Relaxed point defects in Mg2ZnSeS2 (Cmc21)

Each is one defect in a periodic cell, named by the atoms that it adds and removes. Nearby atoms may have rearranged, and its site needn't be the most stable one. Unless it was free, the lattice is the bulk crystal's, which may come from another functional.

S in place of one Mg atom (Mg15S17Se8Zn8, charge -2), loosely relaxed in r2SCAN:
48
Lattice="0 6.9721 -6.5313 0 6.9721 6.5313 11.9911 0 0" pbc="T T T"
Se 11.925 4.578 -4.196
S 3.982 4.641 -4.144
Se 6.066 8.024 -4.146
S 9.993 8.144 -4.1
S 7.915 4.656 -4.038
S 1.827 8.122 -3.5
Mg 3.91 9.347 -3.53
Zn 5.905 5.71 -3.318
Mg 1.99 5.769 -3.252
Mg 9.924 5.848 -3.27
Mg 8.043 9.323 -3.254
Zn 11.881 9.266 -3.27
Se 0.063 2.309 -1.014
S 4.472 2.357 -1.022
Se 5.864 5.822 -0.856
S 4.074 9.321 -0.918
S 1.893 12.765 -0.864
Se 6.031 12.8 -0.866
S 8.085 2.307 -0.799
S 1.912 5.665 -0.798
S 9.967 5.767 -0.824
S 7.922 9.244 -0.806
Se 11.813 9.386 -0.821
S 9.981 12.747 -0.811
Mg 2.005 8.09 -0.392
Zn 11.924 4.542 -0.187
Zn 6.215 1.137 -0.063
Zn 5.924 8.168 -0.141
Mg 3.84 11.629 -0.098
Zn 0.029 11.725 -0.134
Mg 10.095 1.135 -0.043
Mg 7.966 4.618 -0.014
Mg 9.874 8.042 0.031
Mg 8.043 11.54 0.039
Mg 3.764 4.417 0.181
S 3.086 2 0.582
S 1.885 8.138 2.219
Se 11.947 4.559 2.318
Se 6.005 8.108 2.344
S 7.928 4.661 2.451
S 9.964 8.097 2.453
S 4.051 4.811 2.57
Zn 11.956 9.215 3.128
Mg 3.831 9.268 3.112
Zn 6.015 5.814 3.215
Mg 9.94 5.802 3.272
Mg 1.966 5.898 3.28
Mg 8.045 9.325 3.293

S in place of one Mg atom (Mg15S17Se8Zn8, charge -4), loosely relaxed in r2SCAN:
48
Lattice="0 6.9721 -6.5313 0 6.9721 6.5313 11.9911 0 0" pbc="T T T"
S 3.064 7.385 -5.487
Se 0.096 4.696 -4.159
S 4.122 4.523 -4.075
S 7.995 4.636 -4.056
Se 6.13 8.044 -4.109
S 10.05 8.174 -4.094
Mg 2.236 6.084 -3.512
Mg 3.808 9.093 -3.504
Zn 5.988 5.722 -3.351
Mg 9.994 5.874 -3.287
Mg 8.092 9.35 -3.301
Zn 11.703 9.473 -3.056
S 1.628 8.347 -2.885
S 1.803 12.267 -1.294
S 4.764 2.586 -1.243
Se 0.325 2.328 -0.972
Se 5.999 12.791 -0.995
Se 6.061 5.956 -0.905
S 2.02 5.732 -0.845
S 10.037 5.84 -0.839
S 7.91 9.343 -0.844
S 4.093 9.449 -0.835
S 9.974 12.886 -0.764
S 8.203 2.364 -0.712
Se 11.552 9.481 -0.603
Mg 1.943 8.248 -0.439
Zn 0.045 4.612 -0.282
Mg 3.999 4.541 -0.17
Zn 5.906 8.291 -0.182
Mg 10.207 1.303 -0.053
Zn 11.953 11.817 -0.093
Mg 8.071 4.608 -0.029
Mg 8.018 11.632 0.02
Zn 5.081 0.857 0.142
Mg 3.756 11.974 0.056
Mg 9.706 8.055 0.155
Se 11.787 4.61 2.223
S 1.921 8.114 2.191
S 4.033 4.527 2.279
Se 6.056 7.97 2.266
S 7.972 4.693 2.451
S 9.953 8.223 2.57
Mg 1.979 5.752 2.94
Zn 5.913 5.661 3.092
Mg 3.938 9.182 3.106
Zn 0.068 9.274 3.152
Mg 9.91 5.924 3.328
Mg 7.897 9.335 3.471

S in place of one Mg atom (Mg15S17Se8Zn8, charge +1, atomic moments summing to 0.7 μB), relaxed in r2SCAN:
48
Lattice="0 6.9721 -6.5313 0 6.9721 6.5313 11.9911 0 0" pbc="T T T"
Se 6.02 8.082 -4.196
Se 11.987 4.569 -4.099
S 4.018 4.713 -4.1
S 7.929 4.657 -4.07
S 10.04 8.123 -4.018
S 1.962 8.147 -3.835
Zn 5.984 5.778 -3.368
Zn 0.002 9.194 -3.306
Mg 3.995 9.336 -3.267
Mg 8.035 9.327 -3.253
Mg 2.057 5.828 -3.194
Mg 9.908 5.808 -3.238
Se 0.024 2.172 -0.966
S 4.199 2.418 -0.884
Se 6.006 5.908 -0.916
Se 11.986 9.351 -0.85
S 1.704 12.848 -0.899
Se 5.972 12.879 -0.916
S 8.028 2.309 -0.819
S 10.075 5.697 -0.791
S 7.978 9.257 -0.809
S 4.054 9.367 -0.806
S 9.943 12.731 -0.799
S 1.977 5.755 -0.744
S 1.781 0.896 -0.247
Zn 6.034 1.258 -0.123
Mg 2.099 8.12 -0.061
Zn 6.003 8.222 -0.113
Mg 4.012 4.629 0.037
Mg 8.015 4.608 0.007
Zn 0.048 4.742 -0.006
Mg 9.937 8.04 -0.006
Mg 7.954 11.55 0.017
Zn 11.758 11.591 0.02
Mg 3.962 11.666 0.013
Mg 9.862 1.032 0.101
Se 6.022 8.075 2.334
Se 11.961 4.54 2.397
S 10.032 8.112 2.448
S 2.017 8.182 2.404
S 4.047 4.68 2.485
S 7.932 4.655 2.451
Zn 0.024 9.163 2.984
Mg 2.033 5.866 3.069
Zn 6.003 5.775 3.164
Mg 4.017 9.372 3.234
Mg 9.905 5.811 3.27
Mg 8.045 9.322 3.26

S in place of one Mg atom (Mg15S17Se8Zn8, charge +3, atomic moments summing to 0.6 μB), relaxed in r2SCAN:
48
Lattice="0 6.9721 -6.5313 0 6.9721 6.5313 11.9911 0 0" pbc="T T T"
S 7.938 4.598 -4.158
S 3.947 4.678 -4.221
Se 5.985 7.988 -4.159
S 1.883 8.12 -4.159
Se 11.918 4.539 -4.109
S 10.017 8.099 -4.045
Zn 5.956 5.61 -3.592
Zn 11.87 9.259 -3.352
Mg 1.987 5.745 -3.281
Mg 9.865 5.795 -3.25
Mg 3.993 9.297 -3.324
Mg 8.015 9.279 -3.283
Se 5.806 5.027 -1.074
S 4.753 2.983 -0.955
S 8.196 2.206 -0.855
Se 0.069 2.385 -0.87
Se 0.034 9.346 -0.923
S 3.996 9.301 -0.865
S 9.967 5.754 -0.804
S 1.862 5.904 -0.84
S 7.966 9.258 -0.836
S 10.011 12.713 -0.839
S 1.779 12.834 -0.678
Zn 6.272 1.246 -0.052
Mg 7.995 11.614 -0.072
Mg 3.948 11.658 -0.102
Zn 11.95 4.838 -0.033
Mg 9.966 8.074 0.002
Zn 5.979 8.698 0.049
Zn 11.797 11.564 -0.001
S 1.787 0.94 0.143
Mg 10.041 0.999 0.068
Mg 8.132 4.432 0.06
Mg 2.041 8.165 0.09
Mg 3.612 4.773 0.28
Se 6.028 8.038 2.321
Se 0.002 4.576 2.382
S 10.1 8.096 2.441
S 7.912 4.612 2.46
S 2.045 8.187 2.54
S 3.949 4.683 2.626
Zn 5.996 5.718 3.138
Zn 0.034 9.184 3.099
Mg 9.906 5.803 3.25
Mg 8.119 9.281 3.224
Mg 4.055 9.405 3.191
Mg 1.96 5.912 3.323
Se 5.951 5.977 5.577

S in place of one Mg atom (Mg15S17Se8Zn8, charge -1, atomic moments summing to 0.6 μB), loosely relaxed in r2SCAN:
48
Lattice="0 6.9721 -6.5313 0 6.9721 6.5313 11.9911 0 0" pbc="T T T"
Se 11.939 4.558 -4.165
Se 5.933 8.074 -4.178
S 3.988 4.672 -4.133
S 9.982 8.131 -4.062
S 7.907 4.659 -4.045
S 1.84 8.154 -3.849
Zn 5.922 5.741 -3.346
Mg 1.989 5.83 -3.295
Mg 9.923 5.826 -3.254
Zn 11.914 9.245 -3.284
Mg 3.845 9.341 -3.277
Mg 7.996 9.306 -3.273
S 4.493 2.435 -1.105
Se 0.09 2.363 -0.914
Se 5.902 5.835 -0.886
Se 6 12.788 -0.904
S 8.077 2.273 -0.786
S 1.913 5.752 -0.833
S 9.974 5.763 -0.805
S 7.928 9.244 -0.817
S 4.029 9.285 -0.797
Se 11.887 9.328 -0.839
S 1.88 12.731 -0.833
S 9.996 12.725 -0.793
Zn 6.171 1.114 -0.09
Zn 11.952 4.65 -0.13
Mg 2.001 8.079 -0.107
Zn 5.965 8.151 -0.14
Mg 3.837 11.637 -0.063
Zn 0.022 11.668 -0.113
Mg 10.088 1.086 0.02
Mg 7.979 4.6 -0.004
Mg 9.892 8.052 0.041
Mg 8.029 11.543 0.029
Mg 3.798 4.508 0.084
S 2.835 2.062 0.18
Se 11.948 4.567 2.345
Se 6.048 8.063 2.328
S 1.927 8.107 2.369
S 7.934 4.648 2.454
S 4.033 4.703 2.509
S 10.024 8.124 2.488
Mg 3.926 9.293 3.016
Zn 5.994 5.76 3.169
Zn 0.02 9.224 3.182
Mg 1.987 5.823 3.322
Mg 9.933 5.811 3.289
Mg 8.06 9.322 3.295

S in place of one Mg atom (Mg15S17Se8Zn8, charge -3, atomic moments summing to 0.7 μB), relaxed in r2SCAN:
48
Lattice="0 6.9721 -6.5313 0 6.9721 6.5313 11.9911 0 0" pbc="T T T"
S 2.632 7 -5.85
Se 0.053 4.655 -4.214
S 7.98 4.693 -4.067
Se 5.881 8.085 -4.101
S 10.059 8.169 -4.12
S 4.147 4.572 -3.975
Mg 2.186 6.012 -3.532
Mg 8.021 9.309 -3.398
Zn 6.008 5.764 -3.28
Mg 9.993 5.87 -3.302
S 1.937 8.415 -3.159
Zn 11.858 9.384 -3.221
Mg 4.014 9.548 -3.042
S 1.857 12.179 -1.273
S 4.578 2.576 -1.097
Se 0.288 2.334 -0.987
S 1.97 5.751 -0.912
S 10.026 5.812 -0.853
Se 6.077 5.968 -0.85
S 7.944 9.354 -0.899
Se 5.954 12.831 -0.915
Se 11.685 9.37 -0.77
S 9.995 12.839 -0.813
S 8.166 2.334 -0.709
S 4.141 9.414 -0.618
Mg 1.991 8.186 -0.511
Zn 0.018 4.606 -0.285
Mg 10.185 1.264 -0.087
Mg 3.966 4.626 -0.136
Zn 6.043 8.269 -0.082
Zn 11.918 11.701 -0.136
Mg 8.073 4.58 -0.011
Mg 8.005 11.651 -0.001
Mg 9.765 8.057 0.079
Mg 3.829 11.773 0.133
Zn 4.744 0.8 0.223
Se 11.858 4.608 2.22
S 1.934 8.167 2.182
S 4.067 4.722 2.325
Se 6.095 8.073 2.352
S 7.953 4.69 2.466
S 9.987 8.207 2.503
Mg 1.978 5.86 2.957
Zn 0.058 9.269 3.146
Zn 5.977 5.782 3.168
Mg 3.921 9.222 3.186
Mg 9.926 5.896 3.278
Mg 8.015 9.382 3.457

Se in place of one Mg atom (Mg15S16Se9Zn8, charge +2), loosely relaxed in r2SCAN:
48
Lattice="0 6.9721 -6.5313 0 6.9721 6.5313 11.9911 0 0" pbc="T T T"
Se 5.988 8.067 -4.168
Se 11.972 4.578 -4.146
S 4.049 4.685 -4.074
S 7.949 4.664 -4.092
S 10.013 8.139 -4.068
S 1.904 8.185 -4.096
Zn 6.025 5.753 -3.363
Zn 11.863 9.308 -3.363
Mg 2.048 5.774 -3.274
Mg 9.91 5.829 -3.251
Mg 4.021 9.373 -3.262
Mg 8.021 9.331 -3.25
Se 0.039 2.387 -0.895
Se 6.007 5.864 -0.917
Se 0.026 9.341 -0.927
Se 5.984 12.845 -0.92
S 7.969 2.31 -0.83
S 4.083 2.351 -0.81
S 10.045 5.749 -0.806
S 1.967 5.825 -0.832
S 4.047 9.278 -0.826
S 7.967 9.255 -0.807
S 1.893 12.727 -0.778
S 10.007 12.748 -0.817
Zn 6.094 1.159 -0.056
Zn 6.016 8.183 -0.099
Zn 11.852 11.607 -0.051
Se 2.057 1.132 -0.005
Mg 9.871 1.064 0.042
Mg 8.03 4.608 0.019
Mg 3.961 4.72 0.036
Zn 0.03 4.84 -0.037
Mg 2.078 8.121 0.007
Mg 9.944 8.077 -0.002
Mg 4.018 11.563 0.027
Mg 8.012 11.56 -0.005
Se 11.986 4.615 2.378
Se 6.002 8.067 2.356
S 4.035 4.686 2.468
S 7.943 4.654 2.458
S 1.983 8.149 2.461
S 10.043 8.151 2.462
Zn 0.019 9.206 3.032
Mg 2.052 5.849 3.228
Zn 6.015 5.762 3.16
Mg 3.979 9.339 3.188
Mg 8.035 9.336 3.242
Mg 9.905 5.844 3.263

Se in place of one Mg atom (Mg15S16Se9Zn8, charge -2), loosely relaxed in r2SCAN:
48
Lattice="0 6.9721 -6.5313 0 6.9721 6.5313 11.9911 0 0" pbc="T T T"
Se 5.958 8.122 -4.173
S 3.992 4.712 -4.104
Se 11.928 4.655 -4.119
S 10.013 8.218 -4.085
S 7.927 4.703 -4.043
S 1.932 8.265 -3.925
Zn 5.923 5.794 -3.376
Zn 0.017 9.338 -3.358
Mg 2.021 5.971 -3.298
Mg 8.016 9.345 -3.271
Mg 9.907 5.927 -3.245
Mg 3.887 9.421 -3.241
S 1.776 11.852 -1.039
Se 0.106 2.414 -0.88
S 4.202 2.423 -0.883
Se 5.965 5.883 -0.904
Se 11.781 9.251 -0.887
Se 6.18 12.854 -0.9
S 8.027 2.316 -0.782
S 1.928 5.843 -0.835
S 9.957 5.783 -0.805
S 4.127 9.344 -0.792
S 7.946 9.281 -0.803
S 10.018 12.813 -0.793
Mg 2.021 8.215 -0.167
Zn 6.025 1.251 -0.131
Zn 11.958 4.675 -0.14
Zn 5.984 8.193 -0.092
Mg 10.084 1.214 -0.013
Mg 3.876 4.633 0.002
Mg 7.994 4.607 0.002
Zn 11.78 11.543 0
Mg 8.107 11.575 0.044
Mg 4.003 11.763 -0.042
Mg 9.84 8.027 0.084
Se 0.008 4.696 2.331
S 1.888 8.281 2.288
S 4.051 4.756 2.445
Se 5.989 8.111 2.373
S 7.961 4.689 2.454
S 9.986 8.184 2.512
Zn 6.003 5.791 3.187
Mg 9.96 5.859 3.282
Mg 2.1 6.034 3.312
Mg 3.877 9.341 3.257
Zn 11.974 9.304 3.26
Mg 8.011 9.365 3.317
Se 2.774 7.02 5.682

Se in place of one Mg atom (Mg15S16Se9Zn8, charge -4), relaxed in r2SCAN:
48
Lattice="0 6.9721 -6.5313 0 6.9721 6.5313 11.9911 0 0" pbc="T T T"
Se 2.954 7.5 -5.608
Se 0.082 4.696 -4.156
S 4.101 4.562 -4.099
Se 6.109 8.052 -4.115
S 10.061 8.168 -4.078
S 7.983 4.628 -4.045
Mg 2.208 6.082 -3.497
Mg 3.8 9.136 -3.485
Zn 5.982 5.73 -3.356
Mg 9.981 5.868 -3.276
Mg 8.088 9.341 -3.314
Zn 11.713 9.469 -3.035
S 1.64 8.338 -2.838
S 4.884 2.636 -1.305
S 1.807 12.139 -1.323
Se 0.305 2.344 -0.997
Se 6.03 12.79 -0.998
Se 6.072 5.966 -0.911
S 7.914 9.343 -0.855
S 2.029 5.713 -0.819
S 10.033 5.838 -0.832
S 4.101 9.447 -0.818
S 9.992 12.875 -0.759
S 8.226 2.35 -0.675
Se 11.543 9.45 -0.579
Mg 1.948 8.236 -0.405
Zn 0.039 4.613 -0.275
Mg 4.021 4.527 -0.169
Zn 5.919 8.292 -0.186
Zn 11.957 11.783 -0.089
Mg 10.231 1.288 -0.033
Mg 8.073 4.603 -0.025
Mg 8.041 11.619 0.029
Mg 3.781 11.934 0.008
Zn 5.146 0.89 0.094
Mg 9.684 8.044 0.174
Se 11.785 4.603 2.229
S 1.912 8.122 2.205
S 4.043 4.549 2.28
Se 6.035 7.97 2.257
S 7.981 4.689 2.45
S 9.913 8.229 2.589
Mg 1.975 5.757 2.939
Zn 5.935 5.666 3.087
Mg 3.928 9.213 3.094
Zn 0.028 9.278 3.137
Mg 9.911 5.925 3.332
Mg 7.831 9.336 3.518

Se in place of one Mg atom (Mg15S16Se9Zn8, charge +1, atomic moments summing to 0.6 μB), relaxed in r2SCAN:
48
Lattice="0 6.9721 -6.5313 0 6.9721 6.5313 11.9911 0 0" pbc="T T T"
Se 11.965 4.593 -4.158
Se 5.978 8.077 -4.183
S 4.028 4.692 -4.083
S 7.931 4.674 -4.092
S 9.998 8.149 -4.083
S 1.906 8.172 -4.007
Zn 5.996 5.764 -3.366
Zn 11.874 9.304 -3.387
Mg 9.909 5.842 -3.262
Mg 8.013 9.338 -3.268
Mg 2.033 5.786 -3.234
Mg 3.996 9.357 -3.237
Se 0.01 2.396 -0.916
S 4.161 2.391 -0.851
Se 5.992 5.873 -0.914
Se 0.004 9.348 -0.937
Se 5.968 12.862 -0.915
S 8.001 2.32 -0.831
S 1.943 5.815 -0.801
S 10.03 5.781 -0.817
S 4.049 9.265 -0.803
S 7.958 9.276 -0.818
S 1.891 12.645 -0.822
S 9.99 12.761 -0.824
Zn 6.097 1.214 -0.093
Zn 11.982 4.719 -0.099
Zn 6.022 8.185 -0.096
Zn 11.845 11.62 -0.061
Mg 9.953 1.112 0.005
Mg 8.033 4.621 -0.002
Mg 3.941 4.702 0.032
Mg 2.046 8.121 0.007
Mg 9.942 8.094 -0.008
Mg 3.982 11.564 0.01
Mg 8 11.585 -0.009
Se 2.47 0.875 0.178
Se 11.961 4.615 2.352
S 7.929 4.668 2.446
Se 6.001 8.075 2.358
S 10.033 8.161 2.446
S 4.02 4.678 2.472
S 1.954 8.168 2.456
Zn 11.983 9.235 3.15
Zn 5.993 5.766 3.163
Mg 2.022 5.86 3.211
Mg 3.956 9.342 3.191
Mg 8.042 9.341 3.246
Mg 9.905 5.856 3.253

Se in place of one Mg atom (Mg15S16Se9Zn8, charge -1, atomic moments summing to 0.6 μB), relaxed in r2SCAN:
48
Lattice="0 6.9721 -6.5313 0 6.9721 6.5313 11.9911 0 0" pbc="T T T"
Se 5.965 8.129 -4.171
Se 11.928 4.624 -4.106
S 3.998 4.724 -4.084
S 7.921 4.7 -4.064
S 10.014 8.196 -4.073
S 1.92 8.238 -3.923
Zn 5.951 5.804 -3.378
Mg 2.011 5.948 -3.293
Zn 0.007 9.294 -3.338
Mg 8.021 9.347 -3.262
Mg 3.884 9.401 -3.276
Mg 9.901 5.899 -3.239
S 1.8 12.14 -0.963
Se 0.168 2.306 -0.92
S 4.268 2.51 -0.905
Se 6.006 5.891 -0.91
Se 11.824 9.288 -0.879
Se 5.988 12.887 -0.894
S 8.061 2.304 -0.788
S 10.027 5.734 -0.794
S 1.938 5.801 -0.837
S 4.097 9.286 -0.821
S 7.952 9.29 -0.8
S 9.981 12.774 -0.798
Mg 2.011 8.159 -0.184
Zn 6.055 1.29 -0.1
Zn 0.035 4.628 -0.103
Zn 6.008 8.193 -0.095
Mg 10.081 1.148 0.008
Mg 8.023 4.602 0.014
Mg 3.923 4.701 0.027
Zn 11.771 11.54 0.019
Mg 3.96 11.587 0.02
Mg 8.001 11.602 0.017
Mg 9.868 8.021 0.058
Se 11.988 4.646 2.348
S 1.922 8.254 2.263
Se 5.991 8.118 2.365
S 7.937 4.693 2.469
S 4.024 4.761 2.464
S 10.001 8.17 2.495
Zn 5.981 5.803 3.172
Zn 0.008 9.254 3.178
Mg 3.896 9.355 3.231
Mg 9.947 5.848 3.271
Mg 2.055 6.012 3.263
Mg 8.025 9.364 3.299
Se 2.655 7.392 5.72

Se in place of one Mg atom (Mg15S16Se9Zn8, charge -3, atomic moments summing to 0.7 μB), relaxed in r2SCAN:
48
Lattice="0 6.9721 -6.5313 0 6.9721 6.5313 11.9911 0 0" pbc="T T T"
Se 2.554 7.134 -5.87
Se 0.048 4.664 -4.22
S 7.966 4.684 -4.065
Se 5.895 8.092 -4.093
S 10.067 8.158 -4.116
S 4.128 4.583 -3.989
Mg 2.167 5.993 -3.465
Mg 8.035 9.308 -3.4
Zn 5.997 5.764 -3.287
Mg 9.981 5.86 -3.304
Zn 11.853 9.378 -3.2
S 1.932 8.409 -3.113
Mg 4.013 9.542 -3.034
S 1.874 12.108 -1.305
S 4.651 2.606 -1.137
Se 0.261 2.36 -1.021
S 1.962 5.744 -0.878
S 10.006 5.817 -0.858
Se 6.081 5.973 -0.858
S 7.948 9.361 -0.904
Se 5.966 12.83 -0.916
Se 11.676 9.355 -0.752
S 10.012 12.834 -0.811
S 8.176 2.32 -0.699
S 4.152 9.408 -0.609
Mg 1.993 8.189 -0.476
Zn 11.977 4.614 -0.284
Mg 10.198 1.257 -0.082
Mg 3.978 4.621 -0.139
Zn 6.055 8.268 -0.086
Zn 11.94 11.694 -0.145
Mg 8.065 4.57 -0.013
Mg 8.019 11.649 0.002
Mg 9.748 8.052 0.085
Mg 3.834 11.776 0.116
Zn 4.83 0.839 0.201
Se 11.849 4.595 2.218
S 1.926 8.162 2.194
S 4.074 4.709 2.318
Se 6.093 8.064 2.346
S 7.954 4.687 2.463
S 9.972 8.202 2.506
Mg 1.978 5.843 2.949
Zn 0.035 9.285 3.116
Zn 5.981 5.776 3.163
Mg 3.923 9.227 3.17
Mg 9.925 5.892 3.28
Mg 7.998 9.375 3.469

Mg in place of one S atom (Mg17S15Se8Zn8, charge +4), loosely relaxed in r2SCAN:
48
Lattice="0 6.9721 -6.5313 0 6.9721 6.5313 11.9911 0 0" pbc="T T T"
S 10.108 8.09 -4.214
S 7.98 4.638 -4.142
Se 5.718 8.054 -4.1
S 3.906 4.829 -3.912
Mg 8.061 9.146 -3.561
Zn 6.159 5.7 -3.403
Mg 9.927 5.833 -3.274
Zn 11.532 9.545 -3.258
Mg 1.733 4.577 -2.755
Mg 5.452 10.225 -2.493
Mg 3.932 7.068 -2.24
Se 11.93 2.627 -1.056
S 7.727 9.376 -1.074
Mg 1.967 1.165 -0.938
S 4.022 2.371 -0.863
Se 5.912 5.898 -0.911
Se 11.884 9.356 -0.927
Se 5.861 12.774 -0.899
S 9.966 12.806 -0.915
S 2.052 5.929 -0.778
S 9.89 5.867 -0.84
S 3.975 9.213 -0.76
S 1.86 12.746 -0.827
S 7.872 2.274 -0.72
Zn 11.871 11.713 -0.226
Zn 5.889 1.19 -0.096
Mg 9.968 1.155 -0.13
Zn 11.819 4.877 -0.084
Mg 9.734 8.187 -0.095
Mg 8.012 11.639 -0.067
Mg 7.981 4.593 0.025
Zn 6.021 8.192 -0.01
Mg 3.781 11.67 0.139
Mg 3.958 4.56 0.177
Mg 1.891 8.216 0.188
Se 11.852 11.546 2.213
Se 11.96 4.684 2.31
S 9.903 8.118 2.347
Se 6.095 8.173 2.363
S 7.79 4.576 2.47
S 4.079 4.655 2.563
S 1.95 8.229 2.655
Zn 11.761 9.247 2.993
Zn 5.932 5.943 3.11
Mg 9.801 5.836 3.189
Mg 4.108 9.387 3.226
Mg 2.068 5.768 3.28
Mg 8.094 9.374 3.372

Mg in place of one S atom (Mg17S15Se8Zn8, charge -2), relaxed in r2SCAN:
48
Lattice="0 6.9721 -6.5313 0 6.9721 6.5313 11.9911 0 0" pbc="T T T"
Se 5.899 8.075 -4.193
S 7.958 4.627 -4.094
Se 0.137 4.683 -4.146
S 3.997 4.695 -4.102
S 10.071 8.095 -4.108
Mg 0.583 8.749 -3.756
Zn 5.968 5.748 -3.423
Mg 9.986 5.802 -3.32
Mg 8.045 9.245 -3.323
Mg 3.582 9.051 -3.239
Mg 2.177 6.175 -3.1
Zn 1.74 10.49 -2.183
Se 11.95 2.32 -1.085
S 1.934 12.746 -0.973
S 4.036 2.195 -0.948
S 10.015 5.737 -0.859
Se 6.001 5.827 -0.942
S 7.957 9.219 -0.857
Se 6.023 12.794 -0.927
S 7.951 2.267 -0.794
Se 11.855 9.355 -0.822
S 9.984 12.747 -0.825
S 1.979 5.55 -0.659
S 4.171 9.295 -0.739
Mg 2.07 8.002 -0.414
Zn 5.963 1.168 -0.132
Zn 11.952 4.569 -0.115
Zn 6.028 8.14 -0.054
Mg 9.983 1.105 -0.011
Mg 4.014 4.447 -0.01
Mg 8.037 4.583 -0.018
Mg 9.889 8.019 0.007
Mg 8.035 11.515 -0.016
Mg 3.933 11.608 -0.023
Zn 11.952 11.713 -0.037
Mg 1.98 1.163 0.159
S 1.961 8.149 2.198
Se 11.886 4.543 2.326
S 4.157 4.562 2.4
S 7.981 4.61 2.435
Se 6.023 8.037 2.395
S 9.99 8.134 2.436
Mg 2.085 5.826 2.923
Zn 0.038 9.254 2.997
Zn 6.019 5.688 3.134
Mg 3.894 9.315 3.129
Mg 9.94 5.825 3.254
Mg 8.039 9.306 3.292

Mg in place of one S atom (Mg17S15Se8Zn8, charge -4), loosely relaxed in r2SCAN:
48
Lattice="0 6.9721 -6.5313 0 6.9721 6.5313 11.9911 0 0" pbc="T T T"
Zn 0.512 6.124 -5.714
S 4.168 4.457 -4.168
Se 5.819 8.022 -4.181
Zn 1.344 7.796 -4.093
Se 0.159 4.347 -4.016
S 8.033 4.676 -3.972
S 9.668 8.318 -3.923
Mg 3.446 8.98 -3.474
Zn 6.044 5.67 -3.445
Mg 2.26 5.695 -3.161
Mg 7.715 9.374 -3.17
Mg 11.139 6.514 -3.102
Mg 11.803 9.465 -3.148
Se 0.03 2.34 -1.011
S 2.145 12.831 -1.014
S 4.166 2.273 -0.944
Se 6.01 5.838 -0.915
S 10.101 5.826 -0.876
S 3.94 9.206 -0.915
Se 6.098 12.771 -0.872
S 8.031 2.287 -0.744
S 7.832 9.301 -0.722
S 10.094 12.842 -0.665
S 2.04 5.572 -0.646
Se 11.8 9.509 -0.622
Mg 1.817 8.016 -0.367
Zn 6.064 1.17 -0.09
Mg 8.125 4.635 -0.055
Zn 11.97 4.604 -0.093
Zn 5.859 8.172 -0.1
Mg 3.931 11.53 -0.091
Mg 9.889 8.09 0.023
Mg 2.171 1.191 0.087
Mg 4.045 4.48 0.074
Mg 10.133 1.139 0.244
Mg 8.19 11.605 0.164
S 1.935 8.019 2.254
S 7.921 4.675 2.444
Se 11.813 4.814 2.353
Se 5.973 7.999 2.369
S 4.094 4.495 2.491
S 9.84 8.101 2.483
Mg 2.059 5.738 3.11
Zn 11.928 9.027 3.058
Zn 5.961 5.691 3.194
Mg 3.856 9.177 3.158
Mg 7.971 9.388 3.326
Mg 9.83 5.899 3.467

Mg in place of one S atom (Mg17S15Se8Zn8, charge +3, atomic moments summing to 0.3 μB), relaxed in r2SCAN:
48
Lattice="0 6.9721 -6.5313 0 6.9721 6.5313 11.9911 0 0" pbc="T T T"
Se 11.962 4.551 -4.188
S 10.162 7.974 -4.122
Se 5.83 8.1 -4.075
S 7.874 4.646 -4.039
S 3.964 4.737 -4.044
Mg 8.183 9.109 -3.474
Mg 3.403 9.015 -3.394
Zn 5.95 5.733 -3.29
Mg 9.91 5.705 -3.202
Zn 11.757 9.325 -3.201
Mg 1.949 5.717 -3.125
Mg 5.845 10.387 -2.3
Mg 1.931 1.103 -1.008
Se 11.833 2.425 -0.953
S 7.781 9.294 -0.975
S 3.999 9.294 -0.894
Se 5.908 12.755 -0.93
S 4.006 2.275 -0.805
Se 5.915 5.793 -0.849
S 9.913 5.752 -0.761
Se 11.947 9.283 -0.825
S 1.848 12.676 -0.85
S 9.958 12.682 -0.846
S 7.891 2.205 -0.728
S 1.899 5.79 -0.695
Zn 11.89 4.709 -0.103
Zn 5.916 8.07 -0.11
Zn 11.888 11.642 -0.105
Mg 9.932 1.024 -0.044
Zn 5.923 1.214 -0.034
Mg 7.951 4.532 0.043
Mg 9.82 8.064 -0.021
Mg 3.881 4.551 0.058
Mg 2.013 8.082 0.136
Mg 3.804 11.621 0.072
Mg 8.016 11.57 0.065
Se 11.911 4.518 2.349
Se 5.955 8.163 2.312
S 9.922 8.101 2.42
S 7.776 4.543 2.54
S 4.027 4.462 2.553
S 1.944 8.102 2.645
Zn 5.902 5.948 3.08
Zn 11.843 9.213 3.123
Mg 1.994 5.682 3.244
Mg 9.839 5.791 3.251
Mg 8.018 9.322 3.346
Mg 3.963 9.411 3.273

Mg in place of one S atom (Mg17S15Se8Zn8, charge +1, atomic moments summing to 0.4 μB), relaxed in r2SCAN:
48
Lattice="0 6.9721 -6.5313 0 6.9721 6.5313 11.9911 0 0" pbc="T T T"
Se 5.989 8.087 -4.159
S 7.892 4.614 -4.057
Se 11.985 4.601 -4.136
S 3.923 4.856 -4.065
S 10 8.095 -3.998
Zn 5.977 5.775 -3.361
Mg 9.865 5.785 -3.258
Mg 1.906 6.073 -3.209
Mg 8.043 9.327 -3.227
Mg 3.996 9.357 -3.222
Zn 0.158 8.235 -2.915
S 4.119 2.354 -0.881
Se 6.045 5.884 -0.907
S 1.936 12.661 -0.885
Se 6 12.85 -0.889
S 8 2.288 -0.761
Se 0.037 2.385 -0.784
S 10.016 5.79 -0.796
S 4.04 9.278 -0.755
S 7.971 9.275 -0.782
S 10.032 12.734 -0.777
S 2.002 5.809 -0.722
Se 0.004 9.284 -0.694
Zn 6.033 1.21 -0.084
Zn 11.978 4.847 -0.061
Zn 6.029 8.189 -0.092
Zn 11.958 11.658 -0.073
Mg 4.032 4.64 -0.014
Mg 8.047 4.595 0.044
Mg 3.956 11.625 0.019
Mg 8.025 11.571 0.03
Mg 9.939 1.069 0.093
Mg 2.092 8.097 0.141
Mg 9.901 8.073 0.099
Mg 1.4 2.358 1.565
Se 0.014 4.448 2.358
S 4.117 4.665 2.434
Se 6.023 8.088 2.362
S 7.969 4.666 2.489
S 10.06 8.095 2.556
S 2.024 8.141 2.688
Zn 11.954 9.283 3.131
Mg 2.055 5.659 3.185
Zn 6.036 5.785 3.195
Mg 4.101 9.518 3.193
Mg 9.977 5.763 3.312
Mg 8.057 9.299 3.324
Mg 2.145 8.027 5.248
